Relaxed structures from a DFT study of the aqueous equilibrium [VO(OH)(H2O)4]⁺ ⇌ [VO(OH)2(H2O)2] + H2O + H⁺

They can include metastable forms and fragments. Learned potentials proposed many of the starting structures.

A dissolved species (9 H, 6 O and 1 V atoms, charge +1, doublet), relaxed in B3LYP-D4 in a continuum of water:
16
pbc="F F F"
V -0.007 0.335 -0.705
O 1.077 -1.287 -1.399
O -1.198 1.535 0.487
O 1.673 0.813 0.532
O -0.109 -1.047 1.187
O -1.521 -0.554 -1.343
O 0.42 1.418 -1.795
H 1.864 -1.561 -0.898
H 0.577 -2.096 -1.602
H -2.075 1.194 0.733
H -0.8 1.892 1.299
H 1.927 1.749 0.587
H 1.627 0.48 1.444
H -0.261 -1.979 0.962
H -0.83 -0.814 1.793
H -2.364 -0.079 -1.283

A dissolved species (7 H, 5 O and 1 V atoms, charge +1, doublet), relaxed in B3LYP-D4 in a continuum of water:
13
pbc="F F F"
V -0.315 -0.135 0.264
O -0.938 -1.533 -0.77
O 1.295 1.123 0.2
O -1.204 0.125 1.554
O 1.079 -1.503 0.919
O -1.093 1.183 -1.112
H -1.692 -1.373 -1.358
H -1.962 0.982 -1.501
H 2.206 0.819 0.353
H 1.339 1.909 -0.371
H 0.781 -2.425 1.002
H 1.603 -1.302 1.713
H -1.099 2.131 -0.893

A dissolved species (7 H, 5 O and 1 V atoms, charge +1, doublet), relaxed in B3LYP-D4 in a continuum of water:
13
pbc="F F F"
V -0.393 -0.197 -0.293
O -0.416 1.862 -0.525
O 1.628 0.096 -0.416
O 0.071 -2.021 0.538
O -1.589 -0.081 1.113
O -1.069 -0.62 -1.665
H -1.276 2.305 -0.418
H 0.219 2.378 0.002
H 2.249 -0.652 -0.459
H 1.99 0.801 -0.982
H -0.273 -2.204 1.429
H 0.962 -2.407 0.486
H -2.102 0.739 1.19

A dissolved species (7 H, 5 O and 1 V atoms, charge +1, doublet), relaxed in B3LYP-D4 in a continuum of water:
13
pbc="F F F"
V -0.187 -0.112 -0.534
O -0.646 1.892 -0.611
O 0.752 -1.838 0.089
O -0.984 -0.06 1.346
O 1.415 0.417 -1.29
O -1.217 -0.715 -1.581
H 0.076 2.52 -0.783
H -1.262 2.318 0.009
H 1.702 -1.8 0.293
H 0.339 -2.402 0.766
H -1.283 0.755 1.783
H -0.761 -0.704 2.039
H 2.056 -0.272 -1.527

A dissolved species (9 H, 6 O and 1 V atoms, charge +1, doublet), relaxed in B3LYP-D4 in a continuum of water:
16
pbc="F F F"
V -0.285 -0.621 -0.14
O -0.893 -2.037 0.271
O -2.028 0.499 -0.071
O 1.726 -1.097 -0.28
O 0.035 -0.078 1.908
O -0.265 -0.517 -2.002
O 0.663 1.52 -0.104
H -2.211 0.984 0.751
H -2.198 1.117 -0.803
H 1.989 -1.626 -1.052
H 2.137 -1.517 0.495
H 0.69 0.63 2.027
H 0.279 -0.792 2.519
H -1.099 -0.289 -2.44
H 0.049 2.226 -0.363
H 1.412 1.599 -0.716

A dissolved species (9 H, 6 O and 1 V atoms, charge +1, doublet), relaxed in B3LYP-D4 in a continuum of water:
16
pbc="F F F"
V 0.458 0.395 -0.488
O 1.367 1.627 -0.934
O 1.946 -0.98 -0.056
O -0.796 -1.144 0.749
O -1.4 1.295 -0.646
O 0.103 -0.632 -2.005
O 0.545 0.991 1.57
H 1.902 -1.838 -0.51
H 2.139 -1.165 0.879
H -0.48 -2.057 0.65
H -1.731 -1.171 0.489
H -2.091 0.815 -1.133
H -1.81 1.614 0.176
H -0.55 -0.28 -2.63
H -0.132 0.584 2.136
H 0.53 1.944 1.753

A dissolved species (7 H, 5 O and 1 V atoms, charge +1, doublet), relaxed in B3LYP-D4 in a continuum of water:
13
pbc="F F F"
V 0.194 -0.123 0.365
O -0.073 -2.03 -0.372
O -1.334 -0.481 1.338
O 1.525 -0.255 1.221
O -0.234 1.884 0.487
O 0.603 0.321 -1.592
H 0.67 -2.471 -0.817
H -0.458 -2.677 0.244
H -1.69 0.217 1.912
H 0.431 2.513 0.156
H -0.549 2.236 1.337
H 0.486 -0.333 -2.302
H 0.43 1.198 -1.975

A dissolved species with 12 outer waters (33 H, 18 O and 1 V atoms, charge +1, doublet), relaxed in B3LYP-D4 in a continuum of water:
52
pbc="F F F"
V -0.636 0.947 -0.88
O 0.868 -0.369 -1.401
O -2.008 2.013 0.172
O 0.765 2.168 0.058
O -0.386 -0.236 1.115
O -1.961 -0.46 -1.251
O -0.651 1.778 -2.236
H 1.696 -0.404 -0.827
H 0.552 -1.295 -1.543
H -2.979 1.793 0.102
H -1.822 2.195 1.137
H 1.457 2.591 -0.532
H 1.237 1.828 0.854
H -0.154 -1.192 1.014
H -1.145 -0.226 1.744
H -2.549 -0.203 -1.977
O -4.615 1.422 0.037
H -4.533 0.47 0.282
H -5.103 1.836 0.765
O -2.545 -0.288 2.842
H -3.1 -0.675 2.118
H -2.467 -0.971 3.524
O -1.69 2.345 2.802
H -0.753 2.349 3.056
H -2.001 1.432 2.995
O -3.762 -1.105 0.582
H -3.048 -0.947 -0.108
H -4.16 -1.965 0.385
O -0.578 -2.646 -1.664
H -0.744 -3.144 -2.477
H -1.261 -1.913 -1.606
O 2.13 0.267 -3.843
H 1.588 0.018 -3.063
H 2.283 -0.565 -4.316
O 2.647 3.278 -1.429
H 3.229 2.516 -1.693
H 2.297 3.631 -2.261
O 3.077 -0.455 0.04
H 2.84 0.001 0.876
H 3.173 -1.412 0.277
O 1.861 0.841 2.164
H 1.943 1.092 3.096
H 1.008 0.355 2.062
O 4.119 1.075 -2.056
H 3.536 0.758 -2.783
H 3.871 0.505 -1.294
O 0.283 -2.896 0.862
H -0.072 -3.025 -0.051
H -0.216 -3.5 1.432
O 3.018 -3.11 0.632
H 3.417 -3.365 1.478
H 2.043 -3.13 0.787

A dissolved species with 12 outer waters (33 H, 18 O and 1 V atoms, charge +1, doublet), relaxed in B3LYP-D4 in a continuum of water:
52
pbc="F F F"
V -0.237 1.689 -0.866
O 0.741 0.545 -2.274
O -1.235 2.294 0.827
O 1.644 1.831 0.041
O -0.12 -0.259 0.419
O -1.914 0.883 -1.425
O -0.226 3.093 -1.613
H 1.58 0.117 -1.948
H 0.167 -0.163 -2.664
H -1.834 1.628 1.212
H -0.815 2.83 1.568
H 2.228 1.067 -0.198
H 1.738 1.946 1.023
H 0.46 -1.015 0.157
H -1.001 -0.646 0.543
H -2.533 1.544 -1.807
O -1.268 -1.128 -2.941
H -1.681 -1.123 -3.818
H -1.691 -0.381 -2.411
O -0.864 -3.332 -1.43
H -0.998 -4.148 -1.935
H -1.063 -2.587 -2.054
O -2.19 -2.918 1.008
H -2.558 -2.011 0.95
H -1.799 -3.087 0.121
O 1.97 2.038 2.718
H 2.866 2.072 3.087
H 1.565 1.184 3.016
O 5.39 -0.739 -1.909
H 5.449 -1.355 -2.656
H 6.005 -1.099 -1.249
O 1.371 -2.526 -0.032
H 0.681 -2.924 -0.615
H 1.109 -2.8 0.879
O -0.103 3.771 2.68
H -0.583 3.779 3.523
H 0.716 3.245 2.849
O 2.848 -0.385 -0.956
H 2.496 -1.229 -0.594
H 3.761 -0.553 -1.292
O -2.976 -0.145 0.789
H -2.746 0.225 -0.111
H -3.942 -0.109 0.858
O 0.211 -3.038 2.449
H -0.677 -2.981 2.021
H 0.353 -2.148 2.829
O -3.691 2.752 -2.533
H -3.911 3.423 -1.868
H -3.231 3.248 -3.228
O 0.535 -0.229 3.098
H 0.26 -0.154 2.151
H -0.256 0.007 3.607

A dissolved species with 12 outer waters (33 H, 18 O and 1 V atoms, charge +1, doublet), relaxed in B3LYP-D4 in a continuum of water:
52
pbc="F F F"
V 0.259 0.656 -0.902
O 1.706 -0.636 -1.622
O -1.206 1.617 0.162
O 1.674 1.41 0.481
O 0.219 -0.85 0.727
O -1.095 -0.469 -1.738
O 0.5 1.819 -1.975
H 2.511 -0.722 -1.047
H 1.361 -1.543 -1.832
H -1.888 1.094 0.664
H -0.923 2.375 0.741
H 1.868 2.376 0.346
H 1.396 1.349 1.444
H -0.125 -1.754 0.542
H -0.155 -0.616 1.605
H -1.541 -0.014 -2.468
O -2.969 -1.747 -0.363
H -2.311 -1.246 -0.933
H -3.718 -1.965 -0.937
O 1.943 4.085 0.261
H 1.811 4.343 -0.688
H 2.74 4.542 0.569
O -0.343 3.653 1.704
H -0.911 4.42 1.866
H 0.453 3.987 1.225
O 0.272 -4.045 -4.629
H -0.6 -4.326 -4.949
H 0.617 -3.476 -5.335
O -0.867 -3.397 0.3
H -0.417 -3.442 -0.575
H -1.738 -2.986 0.094
O 0.884 1.508 3.026
H 0.352 2.308 2.832
H 0.226 0.794 3.185
O 3.777 -0.357 0.071
H 3.839 -0.994 0.799
H 3.183 0.353 0.403
O -0.748 -3.277 3.096
H -0.674 -3.402 2.124
H 0.086 -3.614 3.458
O 0.218 -2.794 -2.161
H -0.418 -2.034 -2.184
H 0.204 -3.213 -3.053
O -0.988 -0.524 3.23
H -0.929 -1.508 3.286
H -1.832 -0.323 2.767
O -3.026 0.167 1.517
H -3.175 -0.569 0.866
H -3.893 0.566 1.688
O 1.314 4.438 -2.348
H 1.018 3.5 -2.374
H 2.058 4.486 -2.968
